Relaxed surfaces of Ca5Al2Sb6 (Pbam)

Miller indices refer to the conventional cell with roughly a = 12.1 Å, b = 14.1 Å, c = 4.5 Å. A slab's termination, or an adsorbate's site, needn't be the most stable one. Unless it was free, the lattice is the bulk crystal's, which may come from another functional.

A (010) slab (16 Al, 40 Ca and 48 Sb atoms), relaxed in r2SCAN+rVV10 with the first 58 atoms held:
104
Lattice="8.7871 0 0 0 11.805 0 0 0 42.508" pbc="T T F"
Ca 0 7.953 14.182
Ca 4.394 7.953 14.182
Ca 0 0 14.382
Ca 4.394 0 14.382
Ca 0 3.852 14.582
Ca 4.394 3.852 14.582
Sb 2.197 1.836 15.664
Sb 6.59 1.836 15.664
Sb 2.197 6.209 15.757
Sb 6.59 6.209 15.757
Sb 0 9.885 16.812
Sb 4.394 9.885 16.812
Al 2.197 3.909 17.307
Al 6.59 3.909 17.307
Ca 0 1.075 17.782
Ca 4.394 1.075 17.782
Ca 0 6.977 17.854
Ca 4.394 6.977 17.854
Al 2.197 9.811 18.329
Al 6.59 9.811 18.329
Sb 0 3.983 18.824
Sb 4.394 3.983 18.824
Sb 2.197 0.307 19.879
Sb 6.59 0.307 19.879
Sb 2.197 7.738 19.972
Sb 6.59 7.738 19.972
Ca 0 9.755 21.054
Ca 4.394 9.755 21.054
Ca 0 5.903 21.254
Ca 4.394 5.903 21.254
Ca 0 2.05 21.454
Ca 4.394 2.05 21.454
Sb 2.197 4.067 22.536
Sb 6.59 4.067 22.536
Sb 2.197 11.499 22.629
Sb 6.59 11.499 22.629
Sb 0 7.822 23.684
Sb 4.394 7.822 23.684
Al 2.197 1.994 24.179
Al 6.59 1.994 24.179
Ca 0 4.828 24.654
Ca 4.394 4.828 24.654
Ca 0 10.73 24.726
Ca 4.394 10.73 24.726
Al 2.197 7.896 25.201
Al 6.59 7.896 25.201
Sb 0 1.92 25.696
Sb 4.394 1.92 25.696
Sb 2.197 5.596 26.751
Sb 6.59 5.596 26.751
Sb 2.197 9.969 26.844
Sb 6.59 9.969 26.844
Ca 0 7.953 27.926
Ca 4.394 7.953 27.926
Ca 0 0 28.126
Ca 4.394 0 28.126
Ca 0 3.852 28.326
Ca 4.394 3.852 28.326
Ca 0 5.853 7.587
Ca 0 1.836 7.974
Ca 4.394 1.911 7.95
Sb 2.187 4.032 8.601
Sb 6.6 4.032 8.601
Sb 2.215 11.579 8.606
Sb 6.572 11.579 8.606
Sb 4.394 7.817 9.693
Sb 0 7.811 9.867
Al 2.179 1.852 10.342
Al 6.608 1.852 10.342
Ca 4.394 4.89 10.662
Ca 0 10.77 10.758
Ca 4.394 10.76 10.765
Ca 0 4.801 10.861
Al 2.266 7.94 11.336
Al 6.521 7.94 11.336
Sb 0 1.934 11.94
Sb 4.394 1.997 11.893
Sb 2.223 5.629 12.967
Sb 6.565 5.629 12.967
Sb 2.196 9.984 13.045
Sb 6.591 9.984 13.045
Sb 2.197 1.821 29.464
Sb 6.59 1.821 29.464
Sb 2.171 6.176 29.541
Sb 6.616 6.176 29.541
Sb 0 9.808 30.615
Sb 4.394 9.871 30.568
Al 2.127 3.865 31.172
Al 6.66 3.865 31.172
Ca 4.394 7.004 31.647
Ca 0 1.045 31.743
Ca 4.394 1.035 31.75
Ca 0 6.915 31.846
Al 2.215 9.953 32.166
Al 6.573 9.953 32.166
Sb 4.394 3.994 32.641
Sb 0 3.988 32.815
Sb 2.178 0.226 33.902
Sb 6.609 0.226 33.902
Sb 2.207 7.773 33.907
Sb 6.581 7.773 33.907
Ca 4.394 9.969 34.534
Ca 0 9.894 34.558
Ca 4.394 5.952 34.921
